Relaxed structures from a DFT study of interstitial H in amorphous In-Ga oxide (In:Ga = 1:2)

They can include metastable forms and reference structures, such as a clean host or a free molecule. Learned potentials proposed many of the starting structures, and made any amorphous part.

A periodic cell (Ga48HIn24O108, charge -1), relaxed in r2SCAN:
181
Lattice="13.1128 0 0 0 13.1128 0 0 0 13.1128" pbc="T T T"
O 12.597 12.47 0.024
Ga 6.216 8.553 0.099
O 7.792 11.814 0.093
O 11.003 3.856 0.21
In 7.216 4.949 0.218
Ga 1.983 6.904 0.204
O 2.036 10.978 0.331
In 11.77 10.593 0.409
In 13.042 3.797 0.535
O 11.317 7.078 0.456
O 3.316 5.726 0.577
O 8.314 3.242 0.711
Ga 1.251 12.667 0.729
O 3.016 2.76 0.864
O 7.814 9.061 0.856
In 11.396 0.795 1.028
In 9.317 7.631 0.977
O 5.77 0.706 1.127
O 4.723 8.79 1.152
In 3.962 10.929 1.313
O 1.021 7.731 1.486
O 10.252 9.651 1.472
Ga 4.096 1.428 1.571
O 0 1.978 1.605
Ga 9.882 3.747 1.825
In 8.722 11.112 1.825
Ga 12.501 6.915 1.85
O 3.133 12.985 1.871
O 7.877 5.891 2.024
In 3.764 4.348 2.131
O 12.967 5.162 2.117
H 8.708 5.351 2.244
O 10.373 2.039 2.347
O 10.752 12.274 2.271
O 5.266 5.855 2.4
O 12.672 10.181 2.458
O 5.707 11.33 2.534
Ga 4.658 7.647 2.633
O 0.551 12.745 2.551
O 8.222 13.043 2.562
Ga 6.434 13.07 2.717
O 4.572 2.558 2.991
O 9.964 7.584 3.002
O 2.819 10.415 3.017
In 1.35 8.996 3.101
Ga 11.065 9.147 3.152
Ga 0.096 1.471 3.41
O 3.047 7.449 3.463
O 12.482 7.865 3.504
Ga 12.196 11.729 3.477
O 2.28 4.096 3.597
Ga 6.618 5.467 3.632
Ga 0.53 4.599 3.68
O 8.109 10.253 3.712
O 5.886 8.451 3.801
In 2.261 12.335 3.765
In 9.746 0.77 3.855
Ga 6.259 10.253 3.93
O 6.969 3.696 4.006
O 12.646 3.13 4.183
O 11.916 0.391 4.399
O 5.962 0.576 4.389
O 1.74 1.279 4.367
O 10.805 10.51 4.435
Ga 9.527 6.68 4.528
Ga 5.682 2.422 4.579
O 7.704 6.559 4.686
Ga 2.587 2.805 4.921
O 9.978 4.946 4.973
O 0.318 5.722 5.041
Ga 9.1 11.006 5.048
O 0.331 11.418 5.015
O 5.282 5.902 5.124
Ga 11.265 3.611 5.333
Ga 3.025 7.423 5.316
O 1.488 8.543 5.304
O 8.659 12.759 5.273
O 9.949 2.308 5.369
Ga 6.196 7.524 5.477
O 4.269 3.198 5.591
In 8.351 3.593 5.606
In 12.621 7.506 5.638
O 6.057 11.065 5.573
O 2.892 11.745 5.585
O 10.476 7.709 5.75
O 4.497 8.339 6.028
Ga 6.965 0.127 6.162
O 6.81 2.096 6.236
Ga 4.254 4.957 6.343
O 2.67 5.916 6.332
In 12.72 12.856 6.323
Ga 4.488 11.546 6.389
O 1.701 3.393 6.451
In 1.504 10.253 6.492
Ga 0.828 5.04 6.73
O 12.134 4.123 6.841
O 9.137 10.306 6.789
O 7.227 7.947 6.964
Ga 10.581 9.078 7.042
O 7.574 4.707 7.132
O 12.417 9.07 7.072
O 5.06 13.105 7.158
O 10.945 12.828 7.489
O 13.044 1.296 7.635
O 13.02 6.468 7.553
O 3.565 10.396 7.603
Ga 4.674 8.857 7.792
O 7.765 12.55 7.752
In 8.47 6.359 7.918
Ga 1.304 2.449 8.006
O 4.874 4.704 8.018
Ga 7.757 9.444 7.984
O 0.98 11.636 7.976
In 6.348 3.224 8.125
O 9.493 8.17 8.327
Ga 9.483 11.828 8.289
O 1.639 8.968 8.532
O 6.037 9.913 8.45
Ga 4.149 0.664 8.627
Ga 11.787 4.438 8.648
O 4.41 7.302 8.648
Ga 11.528 1.004 8.729
O 8.147 2.288 8.668
O 9.948 5.013 8.688
Ga 0.157 7.876 8.709
O 2.711 1.695 8.766
O 0.597 4.016 8.835
O 10.929 10.508 8.817
O 11.09 2.703 9.177
Ga 2.484 10.725 9.2
Ga 9.364 3.368 9.341
O 5.586 1.59 9.365
In 7.443 0.502 9.535
Ga 5.428 5.83 9.481
O 8.547 10.354 9.458
In 12.707 11.248 9.491
O 7.207 6.628 9.624
O 3.719 12.312 9.814
O 9.484 13.074 9.788
O 11.865 8.257 9.927
Ga 10.166 9.094 9.851
O 1.049 6.791 10.12
In 2.965 7.698 10.137
O 12.1 0 10.21
O 6.158 4.11 10.173
O 3.638 9.676 10.247
In 5.391 10.66 10.356
O 1.253 10.887 10.636
O 11.788 5.245 10.725
In 1.022 4.711 10.757
O 6.737 12.138 10.841
O 4.368 6.313 10.946
Ga 5.622 2.648 11.177
O 9.194 3.487 11.164
O 2.97 3.95 11.235
Ga 7.889 7.137 11.243
Ga 10.585 12.8 11.25
O 9.207 8.474 11.338
O 6.47 9.341 11.562
Ga 3.514 12.922 11.587
O 4.215 1.548 11.729
O 7.091 1.463 11.746
In 12.412 7.244 11.677
In 8.27 10.493 11.65
O 10.373 11.067 11.848
O 0.684 2.964 11.947
Ga 10.38 4.761 11.851
Ga 2.464 2.383 12.211
Ga 4.139 5.018 12.165
O 2.416 8.246 12.158
Ga 1.457 9.824 12.151
O 9.004 5.964 12.343
O 2.019 0.491 12.401
Ga 8.702 2.172 12.406
O 12.85 9.233 12.399
O 10.074 0.943 12.502
O 4.711 11.838 12.54
O 0.639 5.792 12.633
O 6.604 6.844 12.585
Ga 6.394 12.899 12.645
O 5.481 3.916 12.792

A periodic cell (Ga48HIn24O108, charge -1), relaxed in HSE06:
181
Lattice="13.1128 0 0 0 13.1128 0 0 0 13.1128" pbc="T T T"
O 12.589 12.463 0.044
Ga 6.234 8.551 0.104
O 7.783 11.78 0.092
O 10.99 3.848 0.212
In 7.219 4.955 0.211
Ga 1.989 6.903 0.197
O 2.049 10.986 0.317
In 11.767 10.587 0.409
In 13.008 3.793 0.538
O 11.325 7.095 0.461
O 3.312 5.713 0.571
O 8.303 3.254 0.696
Ga 1.243 12.657 0.724
O 3.042 2.758 0.868
O 7.838 9.03 0.852
In 11.38 0.792 1.03
In 9.332 7.618 0.996
O 5.78 0.698 1.133
O 4.75 8.801 1.165
In 3.964 10.943 1.319
O 1.043 7.731 1.488
O 10.26 9.659 1.483
Ga 4.115 1.429 1.58
O 13.081 1.981 1.609
Ga 12.52 6.922 1.84
In 8.73 11.105 1.818
Ga 9.867 3.766 1.854
O 3.155 12.992 1.889
O 7.835 5.895 2.022
In 3.754 4.348 2.134
O 12.995 5.171 2.097
O 10.338 2.026 2.326
H 8.657 5.364 2.251
O 10.758 12.279 2.273
O 5.232 5.858 2.432
O 12.678 10.188 2.462
O 5.695 11.334 2.55
Ga 4.664 7.661 2.646
O 0.562 12.753 2.551
O 8.224 13.017 2.563
Ga 6.44 13.062 2.72
O 4.587 2.573 2.984
O 9.973 7.585 3.001
O 2.792 10.436 2.994
In 1.354 9.003 3.093
Ga 11.072 9.15 3.155
Ga 0.091 1.48 3.406
O 3.054 7.491 3.477
O 12.493 7.874 3.491
Ga 12.199 11.737 3.468
O 2.27 4.095 3.591
Ga 6.607 5.477 3.637
Ga 0.523 4.604 3.668
O 8.111 10.268 3.707
In 9.737 0.776 3.841
O 5.885 8.459 3.822
In 2.264 12.352 3.756
Ga 6.266 10.256 3.933
O 6.96 3.711 4.027
O 12.636 3.143 4.175
O 11.91 0.404 4.386
O 5.989 0.594 4.386
O 1.733 1.294 4.361
O 10.806 10.518 4.425
Ga 9.53 6.674 4.519
Ga 5.679 2.43 4.58
O 7.708 6.567 4.675
Ga 2.572 2.817 4.927
O 9.97 4.959 5.019
O 0.298 5.73 5.021
Ga 9.106 11.013 5.044
O 0.314 11.449 5.036
O 5.301 5.906 5.14
O 9.937 2.323 5.344
Ga 11.255 3.622 5.327
Ga 3.028 7.447 5.323
O 1.49 8.573 5.304
O 8.669 12.765 5.264
Ga 6.205 7.524 5.49
O 4.257 3.207 5.577
In 8.346 3.602 5.604
In 12.641 7.527 5.63
O 6.052 11.07 5.566
O 2.899 11.738 5.557
O 10.502 7.718 5.708
O 4.505 8.328 6.049
Ga 6.976 0.142 6.162
O 6.806 2.104 6.244
Ga 4.256 4.963 6.335
O 2.672 5.917 6.297
In 12.676 12.88 6.303
Ga 4.488 11.55 6.381
O 1.689 3.404 6.459
In 1.506 10.285 6.48
Ga 0.821 5.051 6.697
O 12.139 4.122 6.834
O 9.149 10.297 6.782
O 7.25 7.936 6.969
Ga 10.573 9.053 7.014
O 12.402 9.069 7.073
O 7.611 4.687 7.16
O 5.056 13.101 7.157
O 13.061 6.484 7.523
O 10.948 12.814 7.503
O 13.044 1.278 7.639
O 3.56 10.401 7.589
O 7.776 12.554 7.745
Ga 4.654 8.861 7.808
In 8.473 6.345 7.944
Ga 1.294 2.449 8.007
O 4.899 4.71 7.997
Ga 7.75 9.444 7.97
O 1.003 11.616 7.999
In 6.351 3.219 8.132
O 9.515 8.148 8.31
Ga 9.484 11.81 8.305
O 1.645 8.956 8.534
O 6.034 9.9 8.453
Ga 4.149 0.655 8.631
Ga 11.782 4.391 8.639
Ga 11.534 0.985 8.739
O 2.714 1.688 8.721
O 8.133 2.283 8.698
O 9.962 4.997 8.701
O 4.407 7.3 8.657
Ga 0.172 7.862 8.712
O 0.563 3.983 8.871
O 10.937 10.513 8.862
O 11.071 2.677 9.162
Ga 2.476 10.709 9.194
Ga 9.358 3.361 9.348
O 5.591 1.575 9.361
O 8.548 10.341 9.434
In 7.438 0.487 9.528
Ga 5.423 5.823 9.477
In 12.719 11.252 9.489
O 7.213 6.608 9.634
Ga 10.182 9.067 9.829
O 3.716 12.311 9.826
O 9.471 13.053 9.796
O 11.878 8.232 9.929
O 1.064 6.773 10.114
In 2.966 7.69 10.139
O 6.136 4.093 10.158
O 3.655 9.665 10.213
O 12.088 13.097 10.217
In 5.395 10.652 10.354
O 1.248 10.861 10.634
In 1.007 4.709 10.771
O 11.781 5.253 10.758
O 6.735 12.128 10.835
O 4.359 6.298 10.938
Ga 5.63 2.638 11.178
O 9.197 3.486 11.166
O 2.948 3.954 11.244
Ga 7.894 7.136 11.247
O 9.2 8.478 11.303
Ga 10.571 12.793 11.255
O 6.473 9.359 11.577
In 8.275 10.489 11.63
Ga 3.52 12.931 11.592
O 4.206 1.559 11.715
In 12.413 7.238 11.68
O 7.092 1.451 11.754
Ga 10.373 4.76 11.865
O 10.354 11.077 11.88
O 0.688 2.977 11.977
Ga 2.464 2.389 12.228
Ga 4.135 5.009 12.159
O 2.415 8.248 12.152
Ga 1.452 9.821 12.157
O 9.004 5.972 12.349
O 2.03 0.496 12.419
Ga 8.701 2.176 12.411
O 12.849 9.229 12.413
O 10.072 0.944 12.499
O 0.637 5.811 12.629
O 6.604 6.845 12.575
O 4.712 11.854 12.551
Ga 6.403 12.885 12.649
O 5.495 3.928 12.769

A periodic cell (Ga48HIn24O108, charge -1), relaxed in r2SCAN:
181
Lattice="13.1128 0 0 0 13.1128 0 0 0 13.1128" pbc="T T T"
O 12.56 12.573 0.05
Ga 6.328 8.602 0.09
O 7.715 11.794 0.092
O 10.937 4 0.212
Ga 2.028 6.919 0.229
O 2.004 10.977 0.325
In 11.782 10.659 0.352
O 11.415 7.175 0.457
In 12.983 3.867 0.559
In 7.095 5.127 0.603
O 3.387 5.79 0.64
O 8.155 3.259 0.655
Ga 1.235 12.677 0.731
O 3.042 2.697 0.931
In 9.387 7.513 0.949
O 7.888 8.987 0.96
In 11.329 0.916 1.08
O 4.8 8.878 1.095
O 5.706 0.763 1.205
In 3.958 10.932 1.301
O 10.285 9.744 1.439
O 1.078 7.699 1.543
Ga 9.65 3.862 1.603
Ga 3.999 1.334 1.728
O 13.002 2.075 1.686
O 8.834 5.517 1.835
In 8.693 11.092 1.79
O 3.02 12.903 1.835
Ga 12.529 6.961 1.888
In 3.581 4.288 2.197
O 12.75 5.172 2.18
O 6.083 6.303 2.271
O 10.735 12.421 2.32
O 10.223 2.301 2.373
O 12.695 10.258 2.406
O 8.238 13.076 2.502
Ga 4.865 7.748 2.57
O 5.691 11.368 2.568
O 0.512 12.817 2.56
Ga 6.462 13.083 2.722
O 10.045 7.671 2.978
O 2.836 10.421 3.015
In 1.357 9.05 3.081
Ga 11.11 9.226 3.084
O 3.265 7.397 3.4
Ga 0.038 1.481 3.479
O 4.076 1.982 3.477
O 1.993 3.837 3.487
Ga 5.573 4.983 3.536
H 7.473 6.704 3.493
O 12.528 7.955 3.51
Ga 12.184 11.786 3.469
Ga 0.342 4.525 3.713
O 8.13 10.328 3.713
In 9.716 0.836 3.826
In 2.213 12.33 3.79
O 6.702 3.556 3.932
O 5.923 8.576 3.862
Ga 6.291 10.357 3.995
O 12.477 3.087 4.259
O 11.849 0.403 4.439
Ga 9.613 6.647 4.409
O 7.744 6.654 4.436
O 10.854 10.531 4.408
O 6.109 0.476 4.456
O 1.535 1.158 4.609
Ga 5.544 2.233 4.73
O 9.915 4.869 4.716
Ga 2.61 2.669 4.824
O 0.324 5.741 5.002
Ga 9.172 11.039 5.03
O 0.361 11.431 4.988
O 5.271 5.883 5.161
Ga 3.094 7.429 5.24
O 1.557 8.55 5.248
O 8.738 12.779 5.273
O 9.784 2.327 5.408
Ga 11.132 3.584 5.412
In 8.188 3.657 5.417
Ga 6.232 7.518 5.413
In 12.673 7.532 5.619
O 2.944 11.678 5.559
O 4.211 3.229 5.669
O 6.121 11.089 5.67
O 10.491 7.554 5.77
O 4.543 8.297 6.036
Ga 7.054 0.1 6.161
O 6.767 2.095 6.268
O 2.655 5.958 6.29
In 12.817 12.92 6.296
O 1.682 3.411 6.381
Ga 4.177 4.953 6.412
Ga 4.514 11.567 6.423
In 1.521 10.248 6.482
Ga 0.824 5.049 6.686
O 9.189 10.291 6.748
O 12.05 4.223 6.841
O 7.309 7.923 6.864
O 7.596 4.745 7.042
Ga 10.565 9.009 6.955
O 12.39 9.101 7.012
O 5.043 0.025 7.177
O 13.091 6.51 7.521
O 11.027 12.806 7.525
O 13.062 1.351 7.626
O 3.606 10.393 7.626
Ga 4.686 8.836 7.782
O 7.817 12.562 7.75
In 8.492 6.363 7.907
Ga 7.793 9.443 7.932
O 1.023 11.69 7.933
Ga 1.34 2.495 7.956
O 4.901 4.75 8.039
In 6.361 3.254 8.111
O 9.497 8.195 8.307
Ga 9.536 11.839 8.326
O 1.621 9.021 8.505
O 6.074 9.839 8.462
Ga 4.153 0.71 8.64
O 8.144 2.303 8.649
Ga 11.558 1.042 8.713
Ga 11.804 4.468 8.68
O 9.942 5.05 8.737
O 4.403 7.305 8.675
Ga 0.196 7.87 8.722
O 2.718 1.748 8.773
O 0.62 4.046 8.814
O 10.982 10.54 8.915
O 11.094 2.731 9.143
Ga 2.507 10.751 9.191
Ga 9.366 3.375 9.302
O 5.597 1.625 9.367
O 8.565 10.417 9.379
In 7.436 0.52 9.512
Ga 5.462 5.852 9.517
In 12.745 11.37 9.458
O 7.227 6.671 9.598
O 9.49 0.006 9.813
Ga 10.22 9.092 9.824
O 3.729 12.338 9.813
O 11.859 8.154 9.897
O 1.092 6.807 10.137
O 12.127 0.096 10.232
O 6.186 4.131 10.152
In 3.007 7.71 10.183
O 3.63 9.704 10.284
In 5.405 10.663 10.335
O 1.274 10.951 10.612
O 11.873 5.191 10.677
In 1.039 4.708 10.764
O 6.727 12.162 10.821
O 4.423 6.35 10.996
O 9.223 3.481 11.127
Ga 5.63 2.711 11.203
Ga 7.977 7.14 11.208
O 2.974 4.001 11.319
O 9.205 8.586 11.289
Ga 10.614 12.906 11.274
O 6.515 9.408 11.57
In 8.296 10.597 11.554
Ga 3.51 12.97 11.575
O 4.205 1.601 11.704
Ga 10.39 4.792 11.743
In 12.463 7.271 11.688
O 7.052 1.466 11.756
O 10.352 11.193 11.889
O 0.69 2.999 12.024
Ga 1.468 9.862 12.109
Ga 4.179 5.061 12.224
O 9.174 6.087 12.189
O 2.403 8.268 12.174
Ga 2.48 2.402 12.26
O 12.85 9.293 12.331
O 2.013 0.517 12.401
Ga 8.636 2.226 12.363
O 10.053 1.043 12.53
O 6.737 6.883 12.597
O 4.698 11.902 12.555
O 0.666 5.805 12.668
Ga 6.356 12.932 12.662
O 5.544 3.988 12.797

A periodic cell (Ga48HIn24O108, charge -1), relaxed in HSE06:
181
Lattice="13.1128 0 0 0 13.1128 0 0 0 13.1128" pbc="T T T"
Ga 6.351 8.598 0.087
O 7.696 11.755 0.067
O 12.564 12.567 0.071
O 10.933 4.017 0.213
Ga 2.015 6.919 0.241
O 2.024 10.992 0.309
In 11.764 10.671 0.353
O 11.424 7.206 0.475
O 8.139 3.272 0.626
In 12.962 3.867 0.576
In 7.058 5.123 0.62
O 3.357 5.767 0.634
Ga 1.238 12.671 0.743
O 3.07 2.694 0.938
In 9.393 7.474 0.953
O 7.905 8.951 0.977
In 11.332 0.92 1.075
O 4.834 8.886 1.101
O 5.717 0.751 1.21
In 3.962 10.938 1.307
O 10.279 9.786 1.458
Ga 9.629 3.853 1.579
O 1.087 7.702 1.563
Ga 4.016 1.328 1.742
O 12.977 2.085 1.703
O 8.818 5.51 1.803
In 8.615 11.014 1.774
Ga 12.534 6.975 1.902
O 3.04 12.9 1.854
In 3.582 4.289 2.202
O 12.778 5.186 2.173
O 6.083 6.305 2.277
O 10.188 2.295 2.35
O 12.692 10.272 2.406
O 10.775 12.483 2.359
O 8.251 13.001 2.493
Ga 4.879 7.761 2.579
O 5.693 11.361 2.578
O 0.536 12.826 2.567
Ga 6.48 13.071 2.717
O 10.071 7.659 2.961
O 2.816 10.428 2.993
In 1.341 9.073 3.08
Ga 11.108 9.24 3.08
O 3.288 7.399 3.403
Ga 0.045 1.486 3.492
O 4.093 1.99 3.48
O 2 3.851 3.49
Ga 5.573 4.988 3.545
H 7.466 6.725 3.491
O 12.531 7.978 3.512
Ga 12.197 11.803 3.472
Ga 0.349 4.533 3.71
O 8.113 10.313 3.729
In 9.734 0.817 3.8
In 2.216 12.333 3.797
O 6.707 3.568 3.947
O 5.909 8.587 3.889
Ga 6.279 10.364 4.017
O 12.477 3.105 4.252
O 6.143 0.498 4.44
Ga 9.615 6.647 4.395
O 7.752 6.688 4.425
O 10.848 10.539 4.398
O 11.874 0.42 4.468
O 1.56 1.174 4.591
Ga 5.55 2.241 4.729
O 9.903 4.872 4.716
Ga 2.617 2.683 4.823
O 0.306 5.75 4.995
Ga 9.173 11.041 5.018
O 0.356 11.443 4.993
O 5.295 5.88 5.168
Ga 3.095 7.441 5.233
O 1.563 8.565 5.236
O 8.751 12.781 5.253
O 9.784 2.333 5.37
In 8.191 3.647 5.421
Ga 11.128 3.593 5.4
Ga 6.236 7.517 5.424
O 2.938 11.641 5.546
In 12.684 7.549 5.617
O 4.212 3.242 5.663
O 10.504 7.546 5.742
O 6.102 11.121 5.672
Ga 7.072 0.106 6.138
O 4.545 8.275 6.061
O 6.762 2.094 6.272
O 2.663 5.957 6.263
In 12.795 12.904 6.31
O 1.676 3.421 6.386
Ga 4.184 4.963 6.406
Ga 4.496 11.578 6.435
In 1.496 10.25 6.483
Ga 0.817 5.057 6.667
O 9.184 10.279 6.73
O 12.041 4.234 6.839
O 7.32 7.909 6.873
Ga 10.551 8.994 6.914
O 12.364 9.124 6.97
O 7.633 4.72 7.057
O 5.001 0.034 7.184
O 0.016 6.532 7.501
O 11.023 12.797 7.545
O 13.061 1.343 7.622
O 3.606 10.396 7.638
O 7.822 12.576 7.729
Ga 4.666 8.829 7.799
In 8.492 6.351 7.92
Ga 7.789 9.44 7.917
O 0.994 11.696 7.92
Ga 1.329 2.501 7.955
O 4.933 4.765 8.021
In 6.357 3.246 8.111
O 9.515 8.181 8.289
Ga 9.531 11.834 8.337
O 1.598 9.047 8.471
O 6.07 9.814 8.467
Ga 4.13 0.705 8.656
Ga 11.57 1.037 8.712
O 8.121 2.3 8.678
Ga 11.797 4.44 8.682
O 9.943 5.04 8.746
O 4.4 7.305 8.708
Ga 0.24 7.841 8.745
O 2.704 1.751 8.765
O 0.599 4.031 8.834
O 10.984 10.546 8.961
O 11.071 2.715 9.126
Ga 2.502 10.727 9.193
Ga 9.354 3.372 9.301
O 8.553 10.422 9.342
O 5.589 1.614 9.364
In 7.414 0.503 9.489
Ga 5.47 5.84 9.524
In 12.747 11.379 9.454
O 7.24 6.644 9.61
Ga 10.25 9.06 9.797
O 3.707 12.333 9.829
O 9.452 13.095 9.829
O 11.889 8.129 9.905
O 6.161 4.111 10.146
O 1.139 6.802 10.135
O 12.106 0.089 10.232
In 3.043 7.692 10.236
O 3.635 9.689 10.278
In 5.405 10.643 10.329
O 1.261 10.921 10.599
O 11.883 5.176 10.668
In 1.019 4.707 10.773
O 6.705 12.155 10.8
O 4.451 6.337 11.019
O 9.227 3.482 11.126
Ga 5.627 2.692 11.198
Ga 8.007 7.139 11.202
O 9.198 8.61 11.242
O 2.948 4.004 11.323
Ga 10.592 12.911 11.273
In 8.302 10.61 11.504
O 6.524 9.417 11.577
Ga 3.504 12.972 11.585
O 4.188 1.607 11.692
Ga 10.402 4.785 11.729
In 12.456 7.285 11.713
O 7.044 1.452 11.761
O 10.335 11.213 11.91
O 0.693 3.02 12.061
Ga 1.458 9.867 12.118
Ga 4.16 5.041 12.227
O 9.251 6.134 12.155
O 2.394 8.273 12.192
Ga 2.477 2.406 12.279
O 2.016 0.524 12.423
Ga 8.626 2.224 12.351
O 12.844 9.304 12.35
O 10.057 1.058 12.527
O 6.79 6.881 12.605
O 4.693 11.914 12.566
O 0.648 5.832 12.658
Ga 6.355 12.915 12.658
O 5.538 3.991 12.792
